Relaxed structures: P63/mmc MoS2(0001) on F-43m CdSe(110)

12 cells of MoS2(0001) on 4 of CdSe(110), with [11-20] along [001]; the film is strained by +4.8% and −3.8% in the plane and +0.5% along its normal. The learned potential PET-MAD placed the film on the substrate, for up to three pairs of terminations. DFT then relaxed up to 6 Å on each side of the interface, with the rest of the substrate held and the rest of the film rigid, and the same atoms of each slab alone.

The interface (44 Cd, 48 Mo, 96 S and 44 Se atoms), relaxed in r2SCAN+rVV10:
232
Lattice="0 6.1109 0 -17.2843 0 0 0 0 60.48" pbc="T T F"
Se -15.118 1.693 6.903
Se -10.797 1.693 6.903
Se -6.476 1.693 6.903
Se -2.155 1.693 6.903
Cd -17.279 0.479 7.635
Cd -12.958 0.479 7.635
Cd -8.637 0.479 7.635
Cd -4.316 0.479 7.635
Cd -15.119 3.071 9.128
Cd -10.798 3.071 9.128
Cd -6.477 3.071 9.128
Cd -2.156 3.071 9.128
Se -17.281 4.598 9.297
Se -12.96 4.598 9.297
Se -8.639 4.598 9.297
Se -4.318 4.598 9.297
Se -15.119 1.574 11.365
Se -10.798 1.574 11.365
Se -6.477 1.574 11.365
Se -2.156 1.574 11.365
Cd -17.279 0.041 11.454
Cd -12.958 0.041 11.454
Cd -8.637 0.041 11.454
Cd -4.316 0.041 11.454
Cd -15.124 3.055 13.56
Cd -10.803 3.055 13.56
Cd -6.482 3.055 13.56
Cd -2.16 3.055 13.56
Se -12.963 4.583 13.56
Se -8.642 4.583 13.56
Se -4.321 4.583 13.56
Se 0 4.583 13.56
Cd -12.963 0 15.72
Cd -8.642 0 15.72
Cd -4.321 0 15.72
Cd 0 0 15.72
Se -15.124 1.528 15.72
Se -10.803 1.528 15.72
Se -6.482 1.528 15.72
Se -2.16 1.528 15.72
Cd -15.124 3.055 17.881
Cd -10.803 3.055 17.881
Cd -6.482 3.055 17.881
Cd -2.16 3.055 17.881
Se -12.963 4.583 17.881
Se -8.642 4.583 17.881
Se -4.321 4.583 17.881
Se 0 4.583 17.881
Cd -12.963 0 20.041
Cd -8.642 0 20.041
Cd -4.321 0 20.041
Cd 0 0 20.041
Se -15.124 1.528 20.041
Se -10.803 1.528 20.041
Se -6.482 1.528 20.041
Se -2.16 1.528 20.041
Cd -15.124 3.055 22.202
Cd -10.803 3.055 22.202
Cd -6.482 3.055 22.202
Cd -2.16 3.055 22.202
Se -12.963 4.583 22.202
Se -8.642 4.583 22.202
Se -4.321 4.583 22.202
Se 0 4.583 22.202
Cd -12.978 0.033 24.319
Cd -8.628 0.032 24.319
Cd -4.316 0.028 24.323
Cd -0.001 0.023 24.327
Se -10.803 1.547 24.36
Se -15.131 1.566 24.388
Se -6.474 1.564 24.385
Se -2.157 1.558 24.383
Cd -10.805 3.091 26.526
Se -12.973 4.612 26.483
Se -8.637 4.614 26.484
Se -4.322 4.572 26.467
Se 0 4.574 26.477
Cd -2.16 3.04 26.612
Cd -15.115 3.054 26.611
Cd -6.494 3.058 26.603
Cd -17.267 0.404 28.196
Cd -12.956 0.45 28.201
Cd -4.345 0.402 28.182
Cd -8.651 0.458 28.196
Se -2.167 1.629 28.812
Se -15.125 1.684 28.842
Se -6.479 1.689 28.832
Se -10.805 1.751 28.762
S -16.549 1.395 31.942
S -4.989 1.394 31.945
S -13.637 2.922 31.933
S -7.897 2.92 31.933
S -10.761 4.445 31.939
S -16.533 4.451 31.924
S -4.998 4.451 31.929
S -13.637 5.975 31.928
S -7.895 5.976 31.93
S -2.121 5.976 31.949
S -10.764 1.384 31.976
S -2.121 2.936 31.959
Mo -12.665 1.393 33.49
Mo -6.903 1.394 33.475
Mo -1.149 1.399 33.498
Mo -15.546 2.922 33.473
Mo -9.785 2.917 33.499
Mo -4.02 2.925 33.492
Mo -12.662 4.447 33.487
Mo -6.903 4.447 33.476
Mo -1.139 4.454 33.503
Mo -15.547 5.978 33.474
Mo -9.784 5.971 33.504
Mo -4.021 5.977 33.493
S -16.522 1.396 35.03
S -5.008 1.395 35.035
S -13.652 2.921 35.032
S -7.878 2.919 35.032
S -10.769 4.443 35.046
S -5.011 4.45 35.034
S -16.515 4.451 35.03
S -13.652 5.975 35.029
S -7.875 5.976 35.03
S -2.125 5.981 35.048
S -10.768 1.39 35.052
S -2.125 2.927 35.05
S -12.607 1.391 38.146
S -6.846 1.391 38.146
S -1.084 1.391 38.146
S -15.488 2.919 38.146
S -9.726 2.919 38.146
S -3.965 2.919 38.146
S -12.607 4.447 38.146
S -6.846 4.447 38.146
S -1.084 4.447 38.146
S -15.488 5.974 38.146
S -9.726 5.974 38.146
S -3.965 5.974 38.146
Mo -16.468 1.39 39.699
Mo -10.707 1.39 39.699
Mo -4.945 1.39 39.699
Mo -13.587 2.917 39.699
Mo -7.826 2.917 39.699
Mo -2.064 2.917 39.699
Mo -16.468 4.445 39.699
Mo -10.707 4.445 39.699
Mo -4.945 4.445 39.699
Mo -13.587 5.973 39.699
Mo -7.826 5.973 39.699
Mo -2.064 5.973 39.699
S -12.608 1.389 41.253
S -6.847 1.389 41.253
S -1.086 1.389 41.253
S -15.489 2.917 41.253
S -9.728 2.917 41.253
S -3.966 2.917 41.253
S -12.608 4.445 41.253
S -6.847 4.445 41.253
S -1.086 4.445 41.253
S -15.489 5.973 41.253
S -9.728 5.973 41.253
S -3.966 5.973 41.253
S -16.466 1.389 44.377
S -10.705 1.389 44.377
S -4.944 1.389 44.377
S -13.586 2.917 44.377
S -7.824 2.917 44.377
S -2.063 2.917 44.377
S -16.466 4.445 44.377
S -10.705 4.445 44.377
S -4.944 4.445 44.377
S -13.586 5.972 44.377
S -7.824 5.972 44.377
S -2.063 5.972 44.377
Mo -12.606 1.39 45.93
Mo -6.844 1.39 45.93
Mo -1.083 1.39 45.93
Mo -15.486 2.918 45.93
Mo -9.725 2.918 45.93
Mo -3.963 2.918 45.93
Mo -12.606 4.445 45.93
Mo -6.844 4.445 45.93
Mo -1.083 4.445 45.93
Mo -15.486 5.973 45.93
Mo -9.725 5.973 45.93
Mo -3.963 5.973 45.93
S -16.466 1.389 47.482
S -10.704 1.389 47.482
S -4.943 1.389 47.482
S -13.585 2.917 47.482
S -7.823 2.917 47.482
S -2.062 2.917 47.482
S -16.466 4.445 47.482
S -10.704 4.445 47.482
S -4.943 4.445 47.482
S -13.585 5.972 47.482
S -7.823 5.972 47.482
S -2.062 5.972 47.482
S -12.593 1.396 50.54
S -6.832 1.396 50.54
S -1.071 1.396 50.54
S -15.474 2.924 50.54
S -9.713 2.924 50.54
S -3.951 2.924 50.54
S -12.593 4.452 50.54
S -6.832 4.452 50.54
S -1.071 4.452 50.54
S -15.474 5.979 50.54
S -9.713 5.979 50.54
S -3.951 5.979 50.54
Mo -16.455 1.394 52.093
Mo -10.694 1.394 52.093
Mo -4.933 1.394 52.093
Mo -13.575 2.921 52.093
Mo -7.813 2.921 52.093
Mo -2.052 2.921 52.093
Mo -16.455 4.449 52.093
Mo -10.694 4.449 52.093
Mo -4.933 4.449 52.093
Mo -13.575 5.977 52.093
Mo -7.813 5.977 52.093
Mo -2.052 5.977 52.093
S -12.595 1.394 53.646
S -6.834 1.394 53.646
S -1.073 1.394 53.646
S -15.476 2.922 53.646
S -9.715 2.922 53.646
S -3.953 2.922 53.646
S -12.595 4.45 53.646
S -6.834 4.45 53.646
S -1.073 4.45 53.646
S -15.476 5.977 53.646
S -9.715 5.977 53.646
S -3.953 5.977 53.646

The strained slab of P63/mmc MoS2(0001) alone (48 Mo and 96 S atoms), relaxed in r2SCAN+rVV10:
144
Lattice="0 6.1109 0 -17.2843 0 0 0 0 35.84" pbc="T T F"
S -16.526 1.406 7.076
S -10.765 1.406 7.076
S -5.003 1.406 7.076
S -13.646 2.933 7.076
S -7.884 2.933 7.076
S -2.122 2.934 7.076
S -16.526 4.461 7.076
S -10.765 4.461 7.076
S -5.003 4.461 7.076
S -13.646 5.989 7.076
S -7.884 5.989 7.076
S -2.122 5.989 7.076
Mo -12.664 1.406 8.624
Mo -6.903 1.406 8.624
Mo -1.141 1.406 8.624
Mo -15.545 2.933 8.624
Mo -9.784 2.933 8.624
Mo -4.022 2.934 8.624
Mo -12.664 4.461 8.624
Mo -6.903 4.461 8.624
Mo -1.141 4.461 8.624
Mo -15.545 5.989 8.624
Mo -9.784 5.989 8.624
Mo -4.022 5.989 8.624
S -16.526 1.406 10.173
S -10.765 1.406 10.173
S -5.003 1.406 10.173
S -13.646 2.933 10.173
S -7.884 2.934 10.173
S -2.123 2.934 10.173
S -16.526 4.461 10.173
S -10.765 4.461 10.173
S -5.003 4.461 10.173
S -13.646 5.989 10.173
S -7.884 5.989 10.173
S -2.123 5.989 10.173
S -12.645 1.409 13.252
S -6.883 1.409 13.252
S -1.122 1.409 13.252
S -15.525 2.937 13.252
S -9.764 2.937 13.252
S -4.002 2.937 13.252
S -12.645 4.464 13.252
S -6.883 4.464 13.252
S -1.122 4.464 13.252
S -15.525 5.992 13.252
S -9.764 5.992 13.252
S -4.002 5.992 13.252
Mo -16.505 1.408 14.805
Mo -10.744 1.408 14.805
Mo -4.982 1.408 14.805
Mo -13.625 2.935 14.805
Mo -7.863 2.935 14.805
Mo -2.102 2.935 14.805
Mo -16.505 4.463 14.805
Mo -10.744 4.463 14.805
Mo -4.982 4.463 14.805
Mo -13.625 5.991 14.805
Mo -7.863 5.991 14.805
Mo -2.102 5.991 14.805
S -12.646 1.407 16.359
S -6.884 1.407 16.359
S -1.123 1.407 16.359
S -15.526 2.935 16.359
S -9.765 2.935 16.359
S -4.004 2.935 16.359
S -12.646 4.463 16.359
S -6.884 4.463 16.359
S -1.123 4.463 16.359
S -15.526 5.99 16.359
S -9.765 5.99 16.359
S -4.004 5.99 16.359
S -16.504 1.407 19.483
S -10.742 1.407 19.483
S -4.981 1.407 19.483
S -13.623 2.935 19.483
S -7.862 2.935 19.483
S -2.1 2.935 19.483
S -16.504 4.463 19.483
S -10.742 4.463 19.483
S -4.981 4.463 19.483
S -13.623 5.99 19.483
S -7.862 5.99 19.483
S -2.1 5.99 19.483
Mo -12.643 1.408 21.035
Mo -6.881 1.408 21.035
Mo -1.12 1.408 21.035
Mo -15.524 2.935 21.035
Mo -9.762 2.935 21.035
Mo -4.001 2.935 21.035
Mo -12.643 4.463 21.035
Mo -6.881 4.463 21.035
Mo -1.12 4.463 21.035
Mo -15.524 5.991 21.035
Mo -9.762 5.991 21.035
Mo -4.001 5.991 21.035
S -16.503 1.407 22.588
S -10.742 1.407 22.588
S -4.98 1.407 22.588
S -13.622 2.935 22.588
S -7.861 2.935 22.588
S -2.099 2.935 22.588
S -16.503 4.463 22.588
S -10.742 4.463 22.588
S -4.98 4.463 22.588
S -13.622 5.99 22.588
S -7.861 5.99 22.588
S -2.099 5.99 22.588
S -12.631 1.414 25.646
S -6.869 1.414 25.646
S -1.108 1.414 25.646
S -15.511 2.942 25.646
S -9.75 2.942 25.646
S -3.989 2.942 25.646
S -12.631 4.47 25.646
S -6.869 4.47 25.646
S -1.108 4.47 25.646
S -15.511 5.997 25.646
S -9.75 5.997 25.646
S -3.989 5.997 25.646
Mo -16.493 1.411 27.199
Mo -10.731 1.411 27.199
Mo -4.97 1.411 27.199
Mo -13.612 2.939 27.199
Mo -7.851 2.939 27.199
Mo -2.089 2.939 27.199
Mo -16.493 4.467 27.199
Mo -10.731 4.467 27.199
Mo -4.97 4.467 27.199
Mo -13.612 5.995 27.199
Mo -7.851 5.995 27.199
Mo -2.089 5.995 27.199
S -12.633 1.412 28.752
S -6.871 1.412 28.752
S -1.11 1.412 28.752
S -15.514 2.94 28.752
S -9.752 2.94 28.752
S -3.991 2.94 28.752
S -12.633 4.467 28.752
S -6.871 4.467 28.752
S -1.11 4.467 28.752
S -15.514 5.995 28.752
S -9.752 5.995 28.752
S -3.991 5.995 28.752
